Relaxed crystal structures

RuPtBe2 (Fm-3m), relaxed in r2SCAN:
{"group": "Fm-3m", "cell": {"a": 5.588}, "sites": [["Pt", "4a", 0, 0, 0], ["Ru", "4b", 0.5, 0.5, 0.5], ["Be", "8c", 0.25, 0.25, 0.25]]}

Ir2PtBe (P4mm), relaxed in r2SCAN:
{"group": "P4mm", "cell": {"a": 2.744, "c": 6.8}, "sites": [["Be", "1a", 0, 0, 0], ["Pt", "1b", 0.5, 0.5, 0.2075], ["Ir", "1a", 0, 0, 0.5124], ["Ir", "1b", 0.5, 0.5, 0.7876]]}

Os2PtBe (P4mm), relaxed in r2SCAN:
{"group": "P4mm", "cell": {"a": 2.752, "c": 6.739}, "sites": [["Be", "1a", 0, 0, 0], ["Pt", "1b", 0.5, 0.5, 0.2068], ["Os", "1a", 0, 0, 0.5176], ["Os", "1b", 0.5, 0.5, 0.7743]]}

Ir3Pt2Be3 (P4/mmm), relaxed in r2SCAN:
{"group": "P4/mmm", "cell": {"a": 2.778, "c": 12.325}, "sites": [["Be", "1a", 0, 0, 0], ["Pt", "2h", 0.5, 0.5, 0.1143], ["Be", "2g", 0, 0, 0.236], ["Ir", "2h", 0.5, 0.5, 0.3448], ["Ir", "1b", 0, 0, 0.5]]}

TcIrPtBe (P4mm), relaxed in r2SCAN:
{"group": "P4mm", "cell": {"a": 2.735, "c": 6.791}, "sites": [["Be", "1a", 0, 0, 0], ["Pt", "1b", 0.5, 0.5, 0.216], ["Tc", "1a", 0, 0, 0.5161], ["Ir", "1b", 0.5, 0.5, 0.7866]]}

CrIrPtBe (P4mm), relaxed in PBEsol:
{"group": "P4mm", "cell": {"a": 2.722, "c": 6.514}, "sites": [["Be", "1a", 0, 0, 0], ["Pt", "1b", 0.5, 0.5, 0.2281], ["Cr", "1a", 0, 0, 0.5182], ["Ir", "1b", 0.5, 0.5, 0.781]]}

Os2PtBe (F-43m), relaxed in r2SCAN:
{"group": "F-43m", "cell": {"a": 6.005}, "sites": [["Os", "4a", 0, 0, 0], ["Os", "4c", 0.25, 0.25, 0.25], ["Pt", "4b", 0.5, 0.5, 0.5], ["Be", "4d", 0.75, 0.75, 0.75]]}

Os2PtBe (P3m1), no spin, relaxed in r2SCAN:
{"group": "P3m1", "cell": {"a": 2.742, "c": 16.068}, "sites": [["Os", "1b", "1/3", "2/3", 0], ["Os", "1c", "2/3", "1/3", 0.1344], ["Os", "1b", "1/3", "2/3", 0.2665], ["Os", "1c", "2/3", "1/3", 0.3978], ["Pt", "1b", "1/3", "2/3", 0.5436], ["Be", "1a", 0, 0, 0.6541], ["Pt", "1c", "2/3", "1/3", 0.7671], ["Be", "1a", 0, 0, 0.884]]}

Os2PtBe (P4mm), relaxed in r2SCAN:
{"group": "P4mm", "cell": {"a": 2.755, "c": 13.428}, "sites": [["Be", "1a", 0, 0, 0], ["Pt", "1b", 0.5, 0.5, 0.1063], ["Be", "1a", 0, 0, 0.2175], ["Pt", "1b", 0.5, 0.5, 0.3205], ["Os", "1a", 0, 0, 0.4779], ["Os", "1b", 0.5, 0.5, 0.6052], ["Os", "1a", 0, 0, 0.76], ["Os", "1b", 0.5, 0.5, 0.8899]]}

Ru2PtBe (P4mm), relaxed in PBEsol:
{"group": "P4mm", "cell": {"a": 2.724, "c": 6.642}, "sites": [["Be", "1a", 0, 0, 0], ["Pt", "1b", 0.5, 0.5, 0.2091], ["Ru", "1a", 0, 0, 0.5179], ["Ru", "1b", 0.5, 0.5, 0.7746]]}

TcOs3Pt2Be2 (P4mm), relaxed in r2SCAN:
{"group": "P4mm", "cell": {"a": 2.757, "c": 13.406}, "sites": [["Be", "1a", 0, 0, 0], ["Pt", "1b", 0.5, 0.5, 0.1067], ["Be", "1a", 0, 0, 0.2177], ["Pt", "1b", 0.5, 0.5, 0.3218], ["Tc", "1a", 0, 0, 0.4774], ["Os", "1b", 0.5, 0.5, 0.6062], ["Os", "1a", 0, 0, 0.7595], ["Os", "1b", 0.5, 0.5, 0.8897]]}

IrPtBe2 (Fm-3m), relaxed in r2SCAN:
{"group": "Fm-3m", "cell": {"a": 5.6}, "sites": [["Pt", "4a", 0, 0, 0], ["Ir", "4b", 0.5, 0.5, 0.5], ["Be", "8c", 0.25, 0.25, 0.25]]}
